Relaxed structures from a DFT study of the reaction PH2* → PH* + H* (decomposition of an adsorbed fragment; the group's H moves to a surface Si atom that is two bonds from its site, and its P atom bonds to a surface Si atom that is two bonds from its site) at the two atoms of one dimer (Si-PH2 and Si-H) on otherwise clean Si(001)-2×1, with one P atom just under the site

They can include metastable forms and reference structures, such as a clean host or a free molecule. Learned potentials proposed many of the starting structures, and made any amorphous part.

A slab (H35P2Si111, net moment 1 μB), relaxed in r2SCAN+rVV10 with the first 64 atoms held:
148
Lattice="15.3748 0 0 0 15.3748 0 0 0 25" pbc="T T F"
H 1.922 0.789 6
H 5.766 0.789 6
H 9.609 0.789 6
H 13.453 0.789 6
H 1.922 3.055 6
H 5.766 3.055 6
H 9.609 3.055 6
H 13.453 3.055 6
H 1.922 4.633 6
H 5.766 4.633 6
H 9.609 4.633 6
H 13.453 4.633 6
H 1.922 6.899 6
H 5.766 6.899 6
H 9.609 6.899 6
H 13.453 6.899 6
H 1.922 8.476 6
H 5.766 8.476 6
H 9.609 8.476 6
H 13.453 8.476 6
H 1.922 10.742 6
H 5.766 10.742 6
H 9.609 10.742 6
H 13.453 10.742 6
H 1.922 12.32 6
H 5.766 12.32 6
H 9.609 12.32 6
H 13.453 12.32 6
H 1.922 14.586 6
H 5.766 14.586 6
H 9.609 14.586 6
H 13.453 14.586 6
Si 1.922 1.922 6.968
Si 5.766 1.922 6.968
Si 9.609 1.922 6.968
Si 13.453 1.922 6.968
Si 1.922 5.766 6.968
Si 5.766 5.766 6.968
Si 9.609 5.766 6.968
Si 13.453 5.766 6.968
Si 1.922 9.609 6.968
Si 5.766 9.609 6.968
Si 9.609 9.609 6.968
Si 13.453 9.609 6.968
Si 1.922 13.453 6.968
Si 5.766 13.453 6.968
Si 9.609 13.453 6.968
Si 13.453 13.453 6.968
Si 0 1.922 8.327
Si 3.844 1.922 8.327
Si 7.687 1.922 8.327
Si 11.531 1.922 8.327
Si 0 5.766 8.327
Si 3.844 5.766 8.327
Si 7.687 5.766 8.327
Si 11.531 5.766 8.327
Si 0 9.609 8.327
Si 3.844 9.609 8.327
Si 7.687 9.609 8.327
Si 11.531 9.609 8.327
Si 0 13.453 8.327
Si 3.844 13.453 8.327
Si 7.687 13.453 8.327
Si 11.531 13.453 8.327
Si 3.861 0 9.69
Si 7.634 0.001 9.69
Si 11.542 -0.001 9.691
Si 15.306 0 9.684
Si 3.904 3.846 9.679
Si 7.674 3.841 9.676
Si 11.59 3.847 9.688
Si 15.355 3.845 9.687
Si 3.86 7.684 9.685
Si 7.637 7.689 9.672
Si 11.564 7.686 9.678
Si 15.315 7.687 9.683
Si 3.898 11.534 9.677
Si 7.67 11.532 9.683
Si 11.586 11.53 9.687
Si 15.347 11.53 9.688
Si 1.887 -0.001 10.942
Si 1.954 3.841 10.94
Si 9.626 3.823 10.947
Si 1.895 7.684 10.947
Si 9.591 7.693 10.924
Si 1.945 11.532 10.937
Si 9.581 0.008 10.965
Si 9.629 11.53 10.951
Si 5.743 0.003 11.145
Si 13.421 0.005 11.148
Si 5.799 3.822 11.126
Si 13.479 3.841 11.147
Si 5.755 7.702 11.126
Si 13.433 7.685 11.145
Si 5.786 11.549 11.126
Si 13.471 11.527 11.152
Si 9.67 5.766 12.219
Si 1.919 1.921 12.27
Si 9.596 1.922 12.302
Si 1.952 5.759 12.272
Si 1.916 9.611 12.266
Si 9.639 9.601 12.252
Si 1.919 13.451 12.268
Si 9.61 13.451 12.28
Si 5.788 5.762 12.504
Si 13.441 5.764 12.55
Si 5.738 9.628 12.52
Si 5.771 1.922 12.561
Si 13.432 1.924 12.563
Si 13.434 9.603 12.563
Si 5.768 13.456 12.555
Si 13.443 13.455 12.555
P 7.863 5.737 13.636
Si 7.777 9.559 13.724
Si 0.098 1.818 13.803
Si 7.797 1.897 13.801
Si 3.738 2.033 13.8
Si 11.408 2.071 13.83
Si 3.779 5.653 13.824
Si 11.399 5.675 13.801
Si 0.114 5.863 13.795
Si 0.1 9.503 13.801
Si 11.391 9.649 13.81
Si 3.731 9.731 13.798
Si 3.736 13.348 13.8
Si 11.417 13.364 13.814
Si 0.1 13.559 13.804
Si 7.793 13.573 13.818
Si 2.856 0.004 14.536
Si 10.544 0.033 14.533
Si 0.999 3.839 14.542
Si 2.874 7.69 14.527
Si 0.989 11.532 14.538
Si 8.712 11.549 14.551
Si 8.539 3.88 14.865
Si 8.413 7.61 14.9
Si 10.821 7.652 14.945
Si 8.323 0.045 15.216
Si 0.652 7.681 15.243
Si 10.923 11.511 15.223
Si 0.632 0.002 15.254
Si 3.229 3.837 15.275
Si 10.905 3.895 15.304
Si 3.216 11.538 15.268
H 11.228 7.638 16.382
H 6.16 7.542 16.484
P 7.473 7.205 16.923
H 7.742 8.523 17.386

A slab (H35P2Si111, net moment 1 μB), relaxed in r2SCAN+rVV10 with the first 64 atoms held:
148
Lattice="15.3748 0 0 0 15.3748 0 0 0 25" pbc="T T F"
H 1.922 0.789 6
H 5.766 0.789 6
H 9.609 0.789 6
H 13.453 0.789 6
H 1.922 3.055 6
H 5.766 3.055 6
H 9.609 3.055 6
H 13.453 3.055 6
H 1.922 4.633 6
H 5.766 4.633 6
H 9.609 4.633 6
H 13.453 4.633 6
H 1.922 6.899 6
H 5.766 6.899 6
H 9.609 6.899 6
H 13.453 6.899 6
H 1.922 8.476 6
H 5.766 8.476 6
H 9.609 8.476 6
H 13.453 8.476 6
H 1.922 10.742 6
H 5.766 10.742 6
H 9.609 10.742 6
H 13.453 10.742 6
H 1.922 12.32 6
H 5.766 12.32 6
H 9.609 12.32 6
H 13.453 12.32 6
H 1.922 14.586 6
H 5.766 14.586 6
H 9.609 14.586 6
H 13.453 14.586 6
Si 1.922 1.922 6.968
Si 5.766 1.922 6.968
Si 9.609 1.922 6.968
Si 13.453 1.922 6.968
Si 1.922 5.766 6.968
Si 5.766 5.766 6.968
Si 9.609 5.766 6.968
Si 13.453 5.766 6.968
Si 1.922 9.609 6.968
Si 5.766 9.609 6.968
Si 9.609 9.609 6.968
Si 13.453 9.609 6.968
Si 1.922 13.453 6.968
Si 5.766 13.453 6.968
Si 9.609 13.453 6.968
Si 13.453 13.453 6.968
Si 0 1.922 8.327
Si 3.844 1.922 8.327
Si 7.687 1.922 8.327
Si 11.531 1.922 8.327
Si 0 5.766 8.327
Si 3.844 5.766 8.327
Si 7.687 5.766 8.327
Si 11.531 5.766 8.327
Si 0 9.609 8.327
Si 3.844 9.609 8.327
Si 7.687 9.609 8.327
Si 11.531 9.609 8.327
Si 0 13.453 8.327
Si 3.844 13.453 8.327
Si 7.687 13.453 8.327
Si 11.531 13.453 8.327
Si 3.906 -0.001 9.68
Si 11.585 0 9.692
Si 15.349 0.001 9.691
Si 3.867 3.848 9.689
Si 7.642 3.844 9.681
Si 11.554 3.845 9.688
Si 15.319 3.844 9.683
Si 3.899 7.686 9.676
Si 7.66 7.69 9.666
Si 11.586 7.683 9.683
Si 15.355 7.686 9.687
Si 3.86 11.533 9.684
Si 7.631 11.53 9.685
Si 11.548 11.532 9.685
Si 15.311 11.532 9.681
Si 7.676 15.373 9.688
Si 1.951 0.002 10.938
Si 1.899 3.846 10.946
Si 1.952 7.69 10.941
Si 9.614 7.687 10.925
Si 1.89 11.535 10.94
Si 9.589 3.82 10.955
Si 9.586 11.527 10.95
Si 9.634 15.373 10.964
Si 5.758 3.83 11.137
Si 13.435 3.832 11.141
Si 5.791 7.708 11.122
Si 13.473 7.682 11.142
Si 5.738 11.54 11.136
Si 13.426 11.537 11.139
Si 5.794 15.373 11.133
Si 13.471 0.007 11.158
Si 9.628 5.764 12.23
Si 9.576 9.596 12.247
Si 1.925 1.922 12.269
Si 9.626 1.91 12.3
Si 1.957 5.771 12.273
Si 1.919 9.612 12.265
Si 9.598 13.443 12.284
Si 1.918 13.457 12.267
Si 5.775 1.91 12.545
Si 5.799 5.779 12.511
Si 13.461 5.754 12.54
Si 5.756 9.621 12.536
Si 13.457 9.61 12.538
Si 13.436 1.929 12.577
Si 5.767 13.457 12.551
Si 13.444 13.452 12.56
P 7.847 5.726 13.669
Si 3.749 1.809 13.793
Si 11.401 1.879 13.829
Si 0.109 2.03 13.804
Si 7.789 2.063 13.799
Si 0.124 5.653 13.803
Si 11.41 5.745 13.77
Si 3.786 5.877 13.821
Si 3.737 9.509 13.794
Si 11.408 9.569 13.754
Si 0.106 9.716 13.804
Si 7.79 9.654 13.759
Si 0.104 13.349 13.805
Si 7.787 13.361 13.815
Si 3.738 13.566 13.798
Si 11.416 13.566 13.822
Si 0.998 0.002 14.536
Si 8.663 0.036 14.547
Si 2.887 3.842 14.534
Si 0.996 7.686 14.534
Si 2.855 11.538 14.533
Si 10.484 11.56 14.536
Si 10.621 3.841 14.86
Si 8.319 7.64 14.886
Si 10.729 7.658 14.963
Si 10.882 0.023 15.225
Si 8.232 3.956 15.219
Si 8.271 11.491 15.224
Si 3.224 0.002 15.263
Si 0.664 3.842 15.257
Si 3.225 7.699 15.262
Si 0.631 11.533 15.259
H 11.196 7.673 16.379
H 6.122 7.278 16.486
P 7.469 7.272 16.957
H 7.458 8.672 17.228

A slab (H37P2Si111, net moment 1 μB), relaxed in r2SCAN+rVV10 with the first 64 atoms held:
150
Lattice="15.3748 0 0 0 15.3748 0 0 0 25" pbc="T T F"
H 1.922 0.789 6
H 5.766 0.789 6
H 9.609 0.789 6
H 13.453 0.789 6
H 1.922 3.055 6
H 5.766 3.055 6
H 9.609 3.055 6
H 13.453 3.055 6
H 1.922 4.633 6
H 5.766 4.633 6
H 9.609 4.633 6
H 13.453 4.633 6
H 1.922 6.899 6
H 5.766 6.899 6
H 9.609 6.899 6
H 13.453 6.899 6
H 1.922 8.476 6
H 5.766 8.476 6
H 9.609 8.476 6
H 13.453 8.476 6
H 1.922 10.742 6
H 5.766 10.742 6
H 9.609 10.742 6
H 13.453 10.742 6
H 1.922 12.32 6
H 5.766 12.32 6
H 9.609 12.32 6
H 13.453 12.32 6
H 1.922 14.586 6
H 5.766 14.586 6
H 9.609 14.586 6
H 13.453 14.586 6
Si 1.922 1.922 6.968
Si 5.766 1.922 6.968
Si 9.609 1.922 6.968
Si 13.453 1.922 6.968
Si 1.922 5.766 6.968
Si 5.766 5.766 6.968
Si 9.609 5.766 6.968
Si 13.453 5.766 6.968
Si 1.922 9.609 6.968
Si 5.766 9.609 6.968
Si 9.609 9.609 6.968
Si 13.453 9.609 6.968
Si 1.922 13.453 6.968
Si 5.766 13.453 6.968
Si 9.609 13.453 6.968
Si 13.453 13.453 6.968
Si 0 1.922 8.327
Si 3.844 1.922 8.327
Si 7.687 1.922 8.327
Si 11.531 1.922 8.327
Si 0 5.766 8.327
Si 3.844 5.766 8.327
Si 7.687 5.766 8.327
Si 11.531 5.766 8.327
Si 0 9.609 8.327
Si 3.844 9.609 8.327
Si 7.687 9.609 8.327
Si 11.531 9.609 8.327
Si 0 13.453 8.327
Si 3.844 13.453 8.327
Si 7.687 13.453 8.327
Si 11.531 13.453 8.327
Si 3.864 3.849 9.697
Si 7.634 3.847 9.687
Si 15.336 3.846 9.686
Si 11.55 3.858 9.699
Si 3.869 7.676 9.668
Si 7.655 7.684 9.663
Si 11.611 7.666 9.668
Si 15.366 7.684 9.684
Si 3.857 11.542 9.675
Si 7.643 11.537 9.678
Si 11.603 11.547 9.654
Si 15.35 11.533 9.68
Si 3.876 15.37 9.692
Si 7.648 15.37 9.697
Si 11.542 15.365 9.719
Si 15.337 15.373 9.694
Si 9.634 7.657 10.886
Si 9.643 11.588 10.876
Si 1.922 0.001 10.964
Si 1.908 3.843 10.972
Si 9.574 3.858 10.976
Si 1.942 7.687 10.969
Si 1.915 11.535 10.967
Si 9.575 15.343 11.021
Si 13.442 3.844 11.135
Si 5.765 7.681 11.089
Si 13.488 7.681 11.134
Si 13.465 11.533 11.123
Si 5.737 11.569 11.11
Si 5.768 15.359 11.148
Si 5.763 3.831 11.157
Si 13.445 15.368 11.157
Si 9.752 9.626 12.056
Si 1.909 1.919 12.288
Si 9.56 1.931 12.292
Si 1.943 5.767 12.288
Si 9.59 5.805 12.304
Si 1.946 9.611 12.282
Si 1.909 13.456 12.285
Si 5.696 9.619 12.429
Si 9.542 13.393 12.364
Si 5.753 5.785 12.538
Si 13.477 5.764 12.544
Si 13.518 9.608 12.519
Si 5.728 1.904 12.554
Si 13.462 1.927 12.551
Si 5.75 13.444 12.589
Si 13.462 13.435 12.558
Si 7.854 9.634 13.319
Si 11.454 9.61 13.678
Si 3.713 1.809 13.812
Si 7.757 1.89 13.79
Si 0.104 2.027 13.816
Si 11.408 1.967 13.777
Si 0.128 5.663 13.817
Si 11.416 5.778 13.785
Si 3.749 5.871 13.837
P 7.786 5.873 13.797
Si 3.756 9.511 13.809
Si 0.141 9.708 13.804
Si 0.107 13.342 13.816
Si 11.422 13.359 13.816
Si 3.715 13.565 13.807
Si 7.743 13.387 13.938
Si 2.87 3.839 14.535
Si 1.001 7.686 14.533
Si 2.877 11.534 14.523
Si 0.966 15.372 14.529
Si 10.476 15.349 14.562
Si 8.415 7.996 14.844
Si 8.332 3.905 14.934
Si 10.796 7.735 14.932
Si 10.741 3.88 14.999
Si 8.358 11.216 14.951
Si 10.751 11.424 14.988
Si 8.276 -0.001 15.169
Si 0.645 3.844 15.267
Si 3.228 7.7 15.273
Si 0.658 11.522 15.256
Si 3.186 15.372 15.269
H 6.404 9.522 16.139
H 7.748 4.071 16.294
H 11.214 3.879 16.413
H 11.254 7.79 16.35
H 11.292 11.363 16.377
P 7.766 9.515 16.573

A slab (H35P2Si111, net moment 1 μB), relaxed in r2SCAN+rVV10 with the first 64 atoms held:
148
Lattice="15.3748 0 0 0 15.3748 0 0 0 25" pbc="T T F"
H 1.922 0.789 6
H 5.766 0.789 6
H 9.609 0.789 6
H 13.453 0.789 6
H 1.922 3.055 6
H 5.766 3.055 6
H 9.609 3.055 6
H 13.453 3.055 6
H 1.922 4.633 6
H 5.766 4.633 6
H 9.609 4.633 6
H 13.453 4.633 6
H 1.922 6.899 6
H 5.766 6.899 6
H 9.609 6.899 6
H 13.453 6.899 6
H 1.922 8.476 6
H 5.766 8.476 6
H 9.609 8.476 6
H 13.453 8.476 6
H 1.922 10.742 6
H 5.766 10.742 6
H 9.609 10.742 6
H 13.453 10.742 6
H 1.922 12.32 6
H 5.766 12.32 6
H 9.609 12.32 6
H 13.453 12.32 6
H 1.922 14.586 6
H 5.766 14.586 6
H 9.609 14.586 6
H 13.453 14.586 6
Si 1.922 1.922 6.968
Si 5.766 1.922 6.968
Si 9.609 1.922 6.968
Si 13.453 1.922 6.968
Si 1.922 5.766 6.968
Si 5.766 5.766 6.968
Si 9.609 5.766 6.968
Si 13.453 5.766 6.968
Si 1.922 9.609 6.968
Si 5.766 9.609 6.968
Si 9.609 9.609 6.968
Si 13.453 9.609 6.968
Si 1.922 13.453 6.968
Si 5.766 13.453 6.968
Si 9.609 13.453 6.968
Si 13.453 13.453 6.968
Si 0 1.922 8.327
Si 3.844 1.922 8.327
Si 7.687 1.922 8.327
Si 11.531 1.922 8.327
Si 0 5.766 8.327
Si 3.844 5.766 8.327
Si 7.687 5.766 8.327
Si 11.531 5.766 8.327
Si 0 9.609 8.327
Si 3.844 9.609 8.327
Si 7.687 9.609 8.327
Si 11.531 9.609 8.327
Si 0 13.453 8.327
Si 3.844 13.453 8.327
Si 7.687 13.453 8.327
Si 11.531 13.453 8.327
Si 15.329 0 9.698
Si 7.647 3.846 9.693
Si 15.314 3.846 9.682
Si 3.875 3.85 9.703
Si 11.541 3.857 9.702
Si 3.886 7.676 9.66
Si 7.663 7.685 9.659
Si 11.602 7.666 9.672
Si 15.353 7.682 9.688
Si 3.866 11.542 9.674
Si 7.65 11.537 9.68
Si 11.594 11.547 9.652
Si 15.333 11.533 9.672
Si 3.9 15.371 9.688
Si 7.66 15.369 9.697
Si 11.536 15.364 9.724
Si 1.937 0.004 10.936
Si 1.894 3.846 10.945
Si 9.629 7.642 10.896
Si 1.952 7.685 10.939
Si 1.905 11.535 10.939
Si 9.644 11.589 10.889
Si 9.577 3.851 10.997
Si 9.575 15.35 11.035
Si 13.432 3.843 11.142
Si 5.774 7.676 11.085
Si 13.476 7.666 11.147
Si 13.457 11.533 11.12
Si 5.743 11.571 11.115
Si 13.44 0.006 11.169
Si 5.774 3.832 11.166
Si 5.785 15.367 11.155
Si 9.754 9.62 12.052
Si 1.911 1.922 12.272
Si 9.579 1.925 12.322
Si 1.941 5.769 12.275
Si 9.609 5.797 12.322
Si 1.947 9.61 12.261
Si 1.915 13.457 12.265
Si 5.716 9.612 12.423
Si 9.55 13.394 12.376
Si 5.796 5.791 12.547
Si 13.499 9.609 12.512
Si 5.774 1.907 12.573
Si 13.412 1.938 12.574
Si 13.419 5.751 12.57
Si 13.452 13.434 12.552
Si 5.779 13.45 12.594
Si 7.864 9.624 13.329
Si 11.45 9.597 13.688
Si 3.732 1.808 13.798
Si 7.792 1.92 13.83
Si 0.087 2.032 13.801
Si 11.386 2.085 13.845
Si 0.103 5.653 13.807
Si 3.767 5.878 13.824
P 7.811 5.856 13.814
Si 3.764 9.505 13.796
Si 0.133 9.709 13.789
Si 0.105 13.336 13.804
Si 11.433 13.386 13.829
Si 3.729 13.573 13.798
Si 11.379 5.674 13.85
Si 7.762 13.396 13.956
Si 0.972 0.001 14.536
Si 2.87 3.842 14.54
Si 1.004 7.676 14.534
Si 2.867 11.536 14.526
Si 10.537 0.033 14.561
Si 8.436 7.978 14.839
Si 10.816 7.698 14.924
Si 10.742 11.436 14.935
Si 8.465 3.913 14.984
Si 8.358 11.215 14.953
Si 8.327 0.003 15.155
Si 3.196 0.003 15.263
Si 0.645 3.841 15.256
Si 10.869 3.89 15.339
Si 3.234 7.699 15.268
Si 0.646 11.518 15.256
H 6.421 9.509 16.143
H 7.716 4.086 16.264
H 11.251 7.797 16.349
P 7.786 9.503 16.57

A slab (H35P2Si111, net moment 1 μB), relaxed in r2SCAN+rVV10 with the first 64 atoms held:
148
Lattice="15.3748 0 0 0 15.3748 0 0 0 25" pbc="T T F"
H 1.922 0.789 6
H 5.766 0.789 6
H 9.609 0.789 6
H 13.453 0.789 6
H 1.922 3.055 6
H 5.766 3.055 6
H 9.609 3.055 6
H 13.453 3.055 6
H 1.922 4.633 6
H 5.766 4.633 6
H 9.609 4.633 6
H 13.453 4.633 6
H 1.922 6.899 6
H 5.766 6.899 6
H 9.609 6.899 6
H 13.453 6.899 6
H 1.922 8.476 6
H 5.766 8.476 6
H 9.609 8.476 6
H 13.453 8.476 6
H 1.922 10.742 6
H 5.766 10.742 6
H 9.609 10.742 6
H 13.453 10.742 6
H 1.922 12.32 6
H 5.766 12.32 6
H 9.609 12.32 6
H 13.453 12.32 6
H 1.922 14.586 6
H 5.766 14.586 6
H 9.609 14.586 6
H 13.453 14.586 6
Si 1.922 1.922 6.968
Si 5.766 1.922 6.968
Si 9.609 1.922 6.968
Si 13.453 1.922 6.968
Si 1.922 5.766 6.968
Si 5.766 5.766 6.968
Si 9.609 5.766 6.968
Si 13.453 5.766 6.968
Si 1.922 9.609 6.968
Si 5.766 9.609 6.968
Si 9.609 9.609 6.968
Si 13.453 9.609 6.968
Si 1.922 13.453 6.968
Si 5.766 13.453 6.968
Si 9.609 13.453 6.968
Si 13.453 13.453 6.968
Si 0 1.922 8.327
Si 3.844 1.922 8.327
Si 7.687 1.922 8.327
Si 11.531 1.922 8.327
Si 0 5.766 8.327
Si 3.844 5.766 8.327
Si 7.687 5.766 8.327
Si 11.531 5.766 8.327
Si 0 9.609 8.327
Si 3.844 9.609 8.327
Si 7.687 9.609 8.327
Si 11.531 9.609 8.327
Si 0 13.453 8.327
Si 3.844 13.453 8.327
Si 7.687 13.453 8.327
Si 11.531 13.453 8.327
Si 3.879 0.002 9.691
Si 7.657 0.003 9.696
Si 11.549 0.008 9.716
Si 15.339 0.001 9.693
Si 3.856 3.841 9.675
Si 7.64 3.839 9.664
Si 11.601 3.834 9.658
Si 15.356 3.842 9.678
Si 3.872 7.691 9.669
Si 7.655 7.692 9.658
Si 11.615 7.698 9.663
Si 15.369 7.689 9.681
Si 3.861 11.529 9.696
Si 7.64 11.528 9.703
Si 11.534 11.523 9.71
Si 15.322 11.53 9.689
Si 9.624 3.786 10.872
Si 9.635 7.744 10.872
Si 1.925 -0.002 10.961
Si 9.585 0.017 11.015
Si 1.92 3.842 10.973
Si 1.944 7.692 10.966
Si 1.898 11.534 10.964
Si 9.574 11.513 11.015
Si 5.775 0.001 11.143
Si 5.748 3.808 11.104
Si 13.471 3.833 11.118
Si 5.77 7.722 11.091
Si 13.492 7.696 11.13
Si 13.429 11.526 11.148
Si 13.451 0.005 11.159
Si 5.75 11.53 11.156
Si 9.756 5.765 12.033
Si 1.914 1.916 12.285
Si 9.569 1.97 12.335
Si 1.979 5.77 12.284
Si 1.91 9.613 12.282
Si 9.568 9.56 12.335
Si 1.906 13.455 12.284
Si 9.58 13.453 12.335
Si 5.734 5.769 12.418
Si 13.54 5.761 12.498
Si 5.729 1.927 12.56
Si 13.467 1.939 12.56
Si 5.726 9.595 12.56
Si 13.464 9.598 12.56
Si 13.463 13.449 12.561
Si 5.723 13.457 12.559
P 7.907 5.767 13.315
Si 11.469 5.763 13.652
Si 3.715 1.807 13.807
Si 0.115 2.032 13.818
Si 11.414 1.982 13.794
Si 0.162 5.664 13.803
Si 3.792 5.873 13.834
Si 3.711 9.505 13.808
Si 11.412 9.553 13.795
Si 0.112 9.707 13.82
Si 0.106 13.35 13.817
Si 11.429 13.45 13.811
Si 7.739 13.456 13.821
Si 3.707 13.562 13.813
Si 7.729 2.056 13.856
Si 7.728 9.47 13.856
Si 0.97 0.002 14.537
Si 2.896 3.844 14.528
Si 1.005 7.689 14.536
Si 2.852 11.533 14.531
Si 10.732 0.034 14.882
Si 8.426 0.061 14.907
Si 10.773 3.941 14.937
Si 8.373 4.174 14.882
Si 8.381 7.357 14.882
Si 10.781 7.59 14.935
Si 8.42 11.47 14.9
Si 10.726 11.497 14.889
Si 3.194 -0.001 15.274
Si 0.674 3.852 15.263
Si 3.232 7.695 15.278
Si 0.634 11.53 15.263
H 6.373 5.777 16.073
H 11.228 4.047 16.354
H 11.238 7.484 16.351
P 7.731 5.768 16.517

A slab (H35P2Si111, net moment 1 μB), relaxed in r2SCAN+rVV10 with the first 64 atoms held:
148
Lattice="15.3748 0 0 0 15.3748 0 0 0 25" pbc="T T F"
H 1.922 0.789 6
H 5.766 0.789 6
H 9.609 0.789 6
H 13.453 0.789 6
H 1.922 3.055 6
H 5.766 3.055 6
H 9.609 3.055 6
H 13.453 3.055 6
H 1.922 4.633 6
H 5.766 4.633 6
H 9.609 4.633 6
H 13.453 4.633 6
H 1.922 6.899 6
H 5.766 6.899 6
H 9.609 6.899 6
H 13.453 6.899 6
H 1.922 8.476 6
H 5.766 8.476 6
H 9.609 8.476 6
H 13.453 8.476 6
H 1.922 10.742 6
H 5.766 10.742 6
H 9.609 10.742 6
H 13.453 10.742 6
H 1.922 12.32 6
H 5.766 12.32 6
H 9.609 12.32 6
H 13.453 12.32 6
H 1.922 14.586 6
H 5.766 14.586 6
H 9.609 14.586 6
H 13.453 14.586 6
Si 1.922 1.922 6.968
Si 5.766 1.922 6.968
Si 9.609 1.922 6.968
Si 13.453 1.922 6.968
Si 1.922 5.766 6.968
Si 5.766 5.766 6.968
Si 9.609 5.766 6.968
Si 13.453 5.766 6.968
Si 1.922 9.609 6.968
Si 5.766 9.609 6.968
Si 9.609 9.609 6.968
Si 13.453 9.609 6.968
Si 1.922 13.453 6.968
Si 5.766 13.453 6.968
Si 9.609 13.453 6.968
Si 13.453 13.453 6.968
Si 0 1.922 8.327
Si 3.844 1.922 8.327
Si 7.687 1.922 8.327
Si 11.531 1.922 8.327
Si 0 5.766 8.327
Si 3.844 5.766 8.327
Si 7.687 5.766 8.327
Si 11.531 5.766 8.327
Si 0 9.609 8.327
Si 3.844 9.609 8.327
Si 7.687 9.609 8.327
Si 11.531 9.609 8.327
Si 0 13.453 8.327
Si 3.844 13.453 8.327
Si 7.687 13.453 8.327
Si 11.531 13.453 8.327
Si 3.889 0.001 9.693
Si 7.662 0.002 9.697
Si 11.56 0.009 9.712
Si 15.341 0.001 9.694
Si 3.853 3.841 9.675
Si 7.635 3.84 9.662
Si 11.592 3.832 9.662
Si 15.343 3.841 9.681
Si 3.884 7.692 9.671
Si 7.661 7.693 9.661
Si 11.62 7.697 9.661
Si 15.373 7.689 9.679
Si 3.859 11.529 9.696
Si 7.628 11.527 9.698
Si 11.528 11.523 9.709
Si 15.315 11.531 9.689
Si 9.613 3.784 10.877
Si 9.646 7.741 10.873
Si 1.931 -0.001 10.957
Si 9.599 0.017 11.006
Si 1.912 3.843 10.966
Si 1.951 7.693 10.959
Si 1.892 11.536 10.96
Si 9.562 11.507 11.004
Si 5.745 3.808 11.103
Si 13.459 3.825 11.129
Si 5.779 7.731 11.101
Si 13.496 7.695 11.127
Si 13.42 11.535 11.15
Si 13.457 0.007 11.163
Si 5.742 11.529 11.159
Si 5.786 15.369 11.151
Si 9.756 5.763 12.037
Si 1.91 1.918 12.281
Si 9.58 1.962 12.337
Si 1.979 5.771 12.276
Si 1.913 9.613 12.279
Si 9.553 9.559 12.332
Si 9.578 13.448 12.319
Si 1.906 13.457 12.284
Si 5.741 5.77 12.417
Si 13.532 5.762 12.498
Si 13.466 9.602 12.55
Si 5.734 1.925 12.558
Si 13.438 1.931 12.58
Si 5.748 9.604 12.576
Si 5.744 13.451 12.57
Si 13.442 13.453 12.569
P 7.907 5.777 13.319
Si 11.466 5.76 13.661
Si 3.717 1.803 13.805
Si 11.383 1.904 13.833
Si 0.104 2.029 13.813
Si 0.159 5.665 13.798
Si 3.793 5.872 13.829
Si 3.72 9.51 13.805
Si 11.421 9.547 13.789
Si 0.111 9.711 13.817
Si 0.097 13.354 13.814
Si 7.761 13.351 13.839
Si 3.716 13.56 13.809
Si 11.408 13.552 13.831
Si 7.725 2.069 13.867
Si 7.752 9.558 13.884
Si 0.973 0.002 14.542
Si 2.89 3.842 14.526
Si 1.009 7.692 14.533
Si 2.849 11.535 14.535
Si 8.642 0.026 14.616
Si 10.501 11.535 14.58
Si 10.797 3.916 14.932
Si 8.398 4.187 14.883
Si 8.352 7.391 14.875
Si 10.754 7.593 14.932
Si 10.87 0.036 15.211
Si 8.286 11.471 15.231
Si 0.667 3.85 15.256
Si 3.237 7.697 15.272
Si 0.629 11.534 15.26
Si 3.198 15.371 15.272
H 6.379 5.768 16.078
H 11.215 7.512 16.348
H 11.232 4.044 16.354
P 7.74 5.779 16.514
